Relaxed surfaces of Cu4AlGa3Te8 (C2)

Miller indices refer to the conventional cell with roughly a = 8.5 Å, b = 12.0 Å, c = 8.5 Å, beta = 90.0°. A slab's termination, or an adsorbate's site, needn't be the most stable one. Unless it was free, the lattice is the bulk crystal's, which may come from another functional.

A (001) slab (2 Al, 8 Cu, 6 Ga and 16 Te atoms), relaxed in r2SCAN+rVV10 with the first 16 atoms held:
32
Lattice="7.3314 0 0 -2.4119 6.9233 0 0 0 29.2149" pbc="T T F"
Cu 7.326 0.004 11.427
Te 2.42 0.832 11.383
Al 2.459 3.462 11.427
Te 4.93 4.365 11.471
Te 6.144 0.908 13.501
Ga 3.668 0.003 13.555
Cu -1.206 3.461 13.552
Te 1.219 4.29 13.594
Te 4.878 4.286 15.621
Te 2.475 0.905 15.724
Cu 2.465 3.457 15.672
Ga -2.411 6.922 15.672
Te 6.082 0.821 17.844
Ga 6.122 3.457 17.79
Te 1.268 4.359 17.75
Cu 1.253 6.922 17.793
Te 2.579 0.841 6.867
Te 4.984 4.25 7.103
Cu 2.805 3.14 7.785
Ga -1.946 6.744 7.768
Cu 3.495 0.082 9.141
Ga 6.138 3.421 9.307
Te 1.254 4.401 9.289
Te 6.005 0.791 9.375
Te 2.337 0.795 19.851
Al 2.455 3.424 19.922
Te 4.906 4.388 19.933
Cu 7.15 0.063 20.073
Cu -0.855 3.142 21.439
Ga 1.735 6.751 21.442
Te 1.323 4.261 22.124
Te 6.258 0.842 22.351

A (001) slab (2 Al, 8 Cu, 6 Ga and 16 Te atoms), relaxed in r2SCAN+rVV10 with the first 16 atoms held:
32
Lattice="7.3314 0 0 -2.4119 6.9233 0 0 0 29.2111" pbc="T T F"
Cu 2.465 3.457 11.419
Te 4.878 4.286 11.368
Ga -2.411 6.922 11.419
Te 2.475 0.905 11.471
Ga 6.122 3.457 13.537
Te 1.268 4.359 13.497
Cu 1.253 6.922 13.54
Te 6.082 0.821 13.59
Te 2.419 0.83 15.621
Cu 7.325 0.002 15.665
Al 2.458 3.461 15.665
Te 4.929 4.363 15.708
Te 6.142 0.906 17.739
Ga 3.667 0.002 17.792
Cu 6.124 3.459 17.79
Te 1.218 4.289 17.832
Te 5.051 4.337 6.815
Te 2.552 0.827 7.126
Cu -2.061 6.635 7.759
Al 3.036 3.277 7.884
Cu 5.862 3.505 9.102
Te 6.119 0.926 9.278
Ga 1.264 6.858 9.317
Te 1.116 4.235 9.354
Te 4.799 4.252 19.838
Te 2.46 0.934 19.937
Ga 4.93 6.883 19.904
Cu 2.294 3.522 20.069
Ga -0.741 3.283 21.445
Cu 1.597 6.608 21.446
Te 6.193 0.79 22.112
Te 1.377 4.3 22.34

A (11-1) slab (2 Al, 8 Cu, 6 Ga and 16 Te atoms), relaxed in r2SCAN+rVV10 with the first 12 atoms held:
32
Lattice="7.3314 0 0 -2.413 10.9546 0 0 0 24.3886" pbc="T T F"
Cu 6.126 0.541 10.549
Cu 1.253 6.021 10.546
Te 2.5 3.883 11.217
Te 4.96 9.37 11.217
Cu 4.925 4.372 11.886
Cu 0.041 9.854 11.892
Te 6.107 2.193 12.496
Te 1.238 7.674 12.506
Ga 1.251 2.723 13.231
Ga 3.716 8.213 13.23
Te 2.444 0.472 13.903
Te 4.909 5.957 13.9
Te 3.576 3.318 7.162
Te -1.295 8.771 7.16
Te -0.065 1.476 8.392
Te 2.39 6.957 8.402
Ga 5.729 3.52 8.481
Ga 0.853 8.998 8.478
Al 2.335 2.234 9.155
Ga 4.787 7.706 9.168
Te 3.682 0.078 9.989
Te -1.183 5.549 9.996
Ga 4.928 1.164 14.64
Al 0.053 6.644 14.656
Te 1.343 4.411 15.282
Te 3.789 9.872 15.292
Cu 3.992 4.372 15.596
Cu -0.9 9.814 15.568
Cu 6.503 3.653 16.137
Cu 1.648 8.991 16.1
Te 4.62 2.363 16.933
Te -0.286 7.824 16.951

A (111) slab (2 Al, 8 Cu, 6 Ga and 16 Te atoms), relaxed in r2SCAN+rVV10 with the first 12 atoms held:
32
Lattice="7.3314 0 0 2.4108 10.9565 0 0 0 24.3861" pbc="T T F"
Te 3.65 0.06 10.489
Te 8.518 5.547 10.484
Ga 3.662 4.934 11.151
Ga 8.538 10.416 11.163
Te 7.372 1.664 11.891
Te 4.911 7.14 11.881
Cu 2.453 1.1 12.501
Cu 7.336 6.583 12.495
Te 3.699 3.237 13.169
Te 8.578 8.708 13.171
Cu 6.125 2.746 13.838
Cu 3.664 8.228 13.841
Te 6.028 8.173 7.432
Te 1.162 2.671 7.46
Cu 0.878 0.407 8.258
Cu 5.625 5.952 8.287
Cu 3.084 1.815 8.804
Cu 7.921 7.3 8.809
Te 4.858 3.768 9.095
Te 2.405 9.236 9.106
Al 4.931 8.709 9.729
Ga 7.383 3.233 9.75
Te 7.396 4.886 14.399
Te 4.937 10.358 14.39
Al 2.572 4.456 15.228
Ga 7.451 9.941 15.223
Ga 1.287 1.064 15.9
Ga 6.153 6.544 15.92
Te 6.07 1.278 15.984
Te 3.604 6.749 15.995
Te 2.558 2.811 17.223
Te 7.419 8.3 17.23
